Relaxed structures: amorphous Si58Al33B9 oxide

A learned potential made each cell by melting and quenching, and DFT then relaxed it at 0 K.

A cell of the glass, with its volume free (Al11B3O63Si21), relaxed in r2SCAN+rVV10:
98
Lattice="10.9553 0 0 0 10.9553 0 0 0 10.9553" pbc="T T T"
O 8.649 8.389 0.049
O 1.24 2.441 0.128
Al 0.076 0.608 0.274
O 10.457 6.528 0.431
O 3.396 9.824 0.391
Si 7.249 9.092 0.494
Si 1.388 3.859 1.009
O 6.356 7.869 1.08
Si 5.816 6.363 1.285
O 5.062 3.154 1.436
O 7.43 10.33 1.46
O 7.815 2.426 1.56
O 10.918 4.302 1.587
O 10.799 10.595 1.647
O 3.113 1.032 1.93
Si 10.9 5.941 1.875
O 4.343 6.347 1.869
Si 3.408 10.4 1.906
Al 6.544 3.603 2.077
O 6.925 5.384 2.092
O 2.499 3.837 2.201
Al 3.759 2.555 2.332
Al 7.688 0.801 2.416
O 1.417 6.323 2.383
Al 3.006 5.689 2.718
O 2.203 9.651 2.67
O 4.746 10.005 2.676
O 9.749 6.266 2.94
Si 10.106 10.367 3.087
O 9.371 8.889 3.185
O 9.09 0.608 3.354
O 6.395 1.062 3.564
O 6.605 3.716 3.865
Si 9.22 7.472 3.947
Al 7.608 5.224 3.961
O 4.09 2.757 4.086
Al 5.523 10.537 4.086
Si 1.739 9.748 4.193
O 3.679 5.341 4.28
O 7.739 6.935 4.262
O 0.269 10.385 4.274
Al 5.812 2.31 4.73
O 1.764 8.226 4.701
O 8.807 4.533 5.021
O 6.274 9.329 5.035
Si 3.664 3.994 5.115
O 2.719 10.623 5.127
O 10.196 7.476 5.249
O 4.804 0.696 5.348
O 1.394 5.952 5.715
Si 0.787 7.44 5.695
B 3.519 0.518 5.791
O 2.219 3.744 5.799
B 1.202 4.643 5.997
O 8.181 10.773 6.009
O 9.451 2.195 6.21
O 4.842 3.714 6.22
O 6.872 2.237 6.252
Si 9.473 3.827 6.268
Si 7.107 9.592 6.363
O 0.043 4.211 6.512
Si 8.218 1.287 6.671
O 3.087 1.171 6.929
O 0.967 8.172 7.126
O 7.601 8.313 7.227
Al 5.839 3.055 7.476
O 6.097 10.162 7.636
O 8.714 4.256 7.665
O 8.019 1.124 8.245
Si 3.722 1.01 8.396
O 5.253 1.626 8.397
O 6.359 4.528 8.548
Al 6.392 8.547 8.488
O 1.383 6.105 8.633
Si 0.959 7.675 8.644
O 5.436 7.13 8.675
O 1.556 3.525 8.934
O 3.574 10.434 8.873
Al 6.641 0.349 9.035
Si 8.044 4.663 9.041
O 3.809 5.017 8.97
O 10.404 7.828 9.171
Si 2.219 4.962 9.335
Si 5.26 5.672 9.272
O 2.994 1.816 9.591
O 8.429 6.128 9.598
O 2.05 8.422 9.556
B 1.898 2.534 9.808
O 6.647 9.572 9.952
Si 2.497 9.909 10.019
O 1.183 10.838 10.125
O 8.213 3.612 10.224
Si 9.468 7.204 10.316
O 6.866 1.28 10.486
O 9.591 1.423 10.797
O 5.759 5.6 10.784
Si 8.158 2.119 10.884
O 2.052 4.946 10.945

A cell of the glass, with its volume free (Al12B4O64Si20), relaxed in r2SCAN+rVV10:
100
Lattice="11.1267 0 0 0 11.1267 0 0 0 11.1267" pbc="T T T"
O 5.518 3.209 0.186
O 7.817 10.592 0.32
O 3.854 9.111 0.383
Al 2.508 7.789 0.686
Si 5.552 1.732 0.843
O 1.232 9.018 0.774
O 6.56 7.902 0.926
O 9.959 8.088 0.951
Al 10.947 0.922 1.062
Al 8.254 2.886 1.2
Si 2.769 0.73 1.372
Al 5.069 8.414 1.513
O 1.382 1.71 1.552
O 9.449 1.656 1.591
O 4.176 1.492 1.675
O 6.971 1.65 1.709
O 4.022 7.026 1.683
Si 11.045 9.071 1.677
Al 8.342 0.218 1.761
O 10.307 10.536 1.859
O 2.886 4.021 1.961
O 1.643 6.732 2.006
Al 3.105 5.645 2.249
O 8.384 4.169 2.299
O 2.48 10.746 2.47
Al 1.735 3.105 2.822
O 5.071 9.71 2.913
O 7.453 10.394 3.112
O 0.335 8.586 3.205
B 6.028 10.612 3.435
O 0.44 4.056 3.528
Si 1.613 7.319 3.534
Al 3.361 9.994 3.715
Si 8.24 4.193 3.879
O 2.679 5.922 4.017
O 2.706 8.431 3.985
O 2.353 2.124 4.093
O 6.806 4.867 4.215
O 5.779 0.485 4.25
O 9.361 5.17 4.541
O 0.315 6.63 4.451
O 9.103 8.806 4.506
O 8.414 2.713 4.562
Si 10.954 5.005 4.649
Si 8.043 9.955 4.676
Al 10.669 8.286 4.798
B 2.243 1.081 4.893
O 3.345 0.163 4.958
O 8.619 0.183 5.281
O 6.67 9.364 5.301
O 4.76 5.781 5.495
Si 6.325 5.484 5.624
Si 3.19 5.748 5.589
O 1.192 0.784 5.695
Al 4.875 0.823 5.734
Si 8.646 1.718 5.831
O 7.002 6.889 5.965
O 0.501 8.752 6.111
O 0.162 4.675 6.191
O 5.039 2.433 6.342
O 2.711 4.4 6.332
O 2.492 6.965 6.325
O 10.096 1.926 6.482
Si 6.702 8.334 6.597
O 6.711 4.458 6.784
O 7.514 1.947 6.942
Si 1.789 8.29 6.948
Si 0.4 1.365 6.978
O 2.921 9.424 6.974
O 5.049 10.96 7.125
Si 6.27 2.962 7.234
Si 1.347 4.211 7.209
O 5.304 8.4 7.434
O 7.988 8.755 7.424
O 1.19 2.651 7.589
Si 4.322 9.698 7.759
O 0.299 0.16 8.037
O 1.366 7.816 8.417
O 1.343 5.127 8.537
O 6.067 3.153 8.826
O 8.942 10.985 8.859
Al 8.076 9.489 8.959
O 3.824 9.886 9.283
Si 10.476 10.893 9.3
Si 1.252 6.519 9.373
O 10.567 9.281 9.708
O 6.52 9.805 9.658
O 10.867 6.638 10.019
O 8.46 7.846 9.957
Si 6.573 3.846 10.201
O 6.579 5.48 10.223
O 10.963 0.661 10.525
O 2.368 6.658 10.508
Si 10.046 7.949 10.451
B 3.557 10.136 10.569
O 8.022 3.32 10.684
Al 7.107 7.011 10.745
B 6.686 10.672 10.685
O 2.873 0.127 10.992
O 5.665 0.456 10.957

A cell of the glass, with its volume free (Al13B3O66Si21), relaxed in r2SCAN+rVV10:
103
Lattice="11.2196 0 0 0 11.2196 0 0 0 11.2196" pbc="T T T"
O 5.457 10.4 0.028
Al 0.373 2.188 0.105
O 8.843 4.998 0.081
O 8.994 0.249 0.294
O 5.959 4.588 0.264
B 8.018 8.734 0.264
O 2.78 10.402 0.338
O 8.361 7.441 0.352
Al 7.425 3.774 0.575
O 10.943 3.609 0.826
O 4.55 1.562 1.021
O 3.53 3.883 0.961
O 0.115 0.842 1.097
Si 3.145 2.297 1.096
O 0.344 9.279 1.141
Al 5.446 0.172 1.483
Si 9.736 4.41 1.461
Al 2.073 9.345 1.497
O 7.874 9.403 1.48
Si 8.372 11.007 1.727
Si 11.184 10.683 1.811
O 7.085 0.679 1.99
O 8.435 3.626 2.011
O 3.125 8.312 2.345
O 10.29 5.539 2.475
O 2.469 1.881 2.593
O 9.754 10.718 2.592
O 4.67 10.437 2.701
O 5.799 8.05 2.89
O 1.353 10.639 2.873
Al 7.397 8.587 3.13
Si 4.446 8.893 3.109
O 8.524 7.313 3.289
Si 2.065 0.714 3.606
Si 9.84 6.527 3.676
O 7.543 10.168 3.901
O 10.998 7.491 4.239
O 3.207 0.193 4.648
O 9.081 1.106 4.604
O 4.65 3.262 4.582
O 0.837 1.166 4.676
O 4.076 8.81 4.705
Si 7.697 0.267 4.811
O 6.419 1.263 4.971
O 9.549 5.588 5.088
Al 10.499 0.456 5.336
Si 6.024 2.796 5.304
O 7.296 3.726 5.313
B 3.218 8.047 5.397
Al 0.316 8.36 5.621
O 10.431 9.89 5.721
O 1.749 3.65 5.786
O 3.665 6.744 5.751
O 1.996 8.491 5.793
B 3.633 0.465 5.906
O 8.387 8.149 5.918
Al 3.614 3.306 5.972
Al 8.767 4.221 6.004
Al 1.262 1.943 6.309
O 8.008 10.835 6.293
Al 9.299 6.793 6.443
O 3.004 1.613 6.476
Si 8.938 9.535 6.479
O 4.554 11.035 6.64
O 11.071 1.039 6.932
O 5.223 2.937 6.868
O 9.724 3.307 7.063
O 10.789 7.556 7.064
O 8.267 5.57 7.178
Si 4.094 6.181 7.177
Si 1.617 4.318 7.322
O 3.288 4.665 7.282
O 5.65 5.817 7.402
O 0.8 5.512 7.835
O 1.115 2.908 8.004
Al 10.602 2.304 8.116
O 9.035 9.428 8.09
Si 6.994 5.369 8.18
Si 5.109 11.025 8.19
O 3.598 7.196 8.272
O 6.384 10.027 8.296
Si 5.58 2.846 8.523
O 6.922 3.78 8.505
O 5.665 1.258 8.679
Al 0.227 6.923 8.681
Si 7.858 10.159 8.947
O 8.329 0.494 9.047
O 3.897 10.529 9.117
O 7.347 6.233 9.484
O 9.967 6.655 9.524
O 4.541 3.487 9.573
Si 3.12 7.16 9.834
O 1.521 7.363 9.752
O 10.331 1.934 9.861
Si 8.798 1.332 10.347
O 7.869 9.363 10.323
O 3.674 5.764 10.433
Si 8.689 6.372 10.408
O 3.92 8.326 10.579
O 7.782 2.476 10.717
Si 4.033 9.956 10.658
Si 4.442 4.441 10.967
O 2.069 2.135 11.118

A cell of the glass, with its volume free (Al11B3O63Si21), relaxed in r2SCAN+rVV10:
98
Lattice="10.6607 0 0 0 10.6607 0 0 0 10.6607" pbc="T T T"
O 3.575 3.299 0.016
Si 5.077 6.854 0.061
O 5.14 8.477 0.113
O 6.95 10.396 0.094
O 6.115 2.403 0.347
O 9.608 4.873 0.353
Si 7.882 5.449 0.438
O 1.666 5.424 0.557
O 6.477 6.31 0.562
Al 10.634 6.33 0.919
O 3.841 6.373 0.956
O 8.758 6.891 0.987
Si 5.982 9.514 1.047
O 1.13 1.958 1.295
O 0.836 8.041 1.308
B 2.717 5.798 1.445
O 7.51 4.349 1.582
Si 6.51 3.136 1.797
O 6.978 8.716 2.048
O 4.906 10.333 1.965
Si 8.285 7.828 2.266
O 5.077 3.504 2.435
O 2.546 5.598 2.734
Si 0.492 8.822 2.742
O 1.227 10.221 2.744
O 7.255 2.155 2.827
O 10.438 5.926 2.755
O 9.52 8.762 2.751
Al 0.791 1.275 2.862
O 9.771 1.051 3.339
O 7.926 6.734 3.406
Si 4.565 10.556 3.561
O 4.069 1.445 3.794
Al 1.284 5.95 3.837
Si 4.736 2.927 3.942
B 7.346 2.964 4.005
Al 9.196 5.331 3.978
O 1.122 7.857 3.951
O 1.409 2.36 4.116
O 8.357 3.821 4.16
O 3.594 9.432 4.208
O 5.971 10.454 4.312
O 3.828 4.078 4.613
O 5.511 6.328 4.727
O 6.175 2.934 4.76
O 0.314 4.719 4.799
Si 9.569 0.813 4.895
Al 2.567 8.266 4.925
Al 7.062 7.06 4.958
O 2.837 6.49 5.066
Si 4.211 5.539 5.23
Si 0.601 3.134 5.261
O 10.523 10.178 5.33
O 8.133 0.43 5.489
O 8.516 6.106 5.551
Si 6.807 10.199 5.647
O 10.032 2.161 5.693
O 7.061 8.609 5.747
O 1.927 8.996 6.518
O 1.437 3.325 6.721
O 4.457 5.18 6.789
Si 0.468 9.855 6.772
O 6.034 0.259 6.929
Si 8.599 5.395 7.022
O 3.571 1.583 7.238
O 9.801 4.395 7.196
O 7.219 4.555 7.169
O 0.923 0.496 7.527
O 0.667 6.522 7.498
O 3.353 7.281 7.585
Si 4.664 0.538 7.724
Al 1.916 1.874 7.685
Al 0.787 4.78 7.699
O 10.192 8.896 7.671
O 4.064 9.735 7.937
O 8.723 6.68 8.044
Si 2.84 8.721 7.966
Si 3.84 5.832 8.098
Si 10.183 7.363 8.246
Si 7.004 3.741 8.536
O 2.586 4.885 8.566
O 7.557 2.221 8.691
O 5.384 3.65 8.797
O 5.069 1.148 9.274
O 4.871 6.225 9.254
O 2.05 8.879 9.307
O 1.651 2.142 9.442
O 0.413 4.26 9.386
O 7.657 4.694 9.658
Al 6.888 1.146 9.846
O 10.484 7.479 9.854
Si 4.814 2.699 9.95
Al 2.089 4.025 10.077
B 10.069 3.832 10.22
O 9.844 2.496 10.376
Al 0.725 8.945 10.391
O 0.184 10.599 10.437
Si 0.535 1.501 10.538
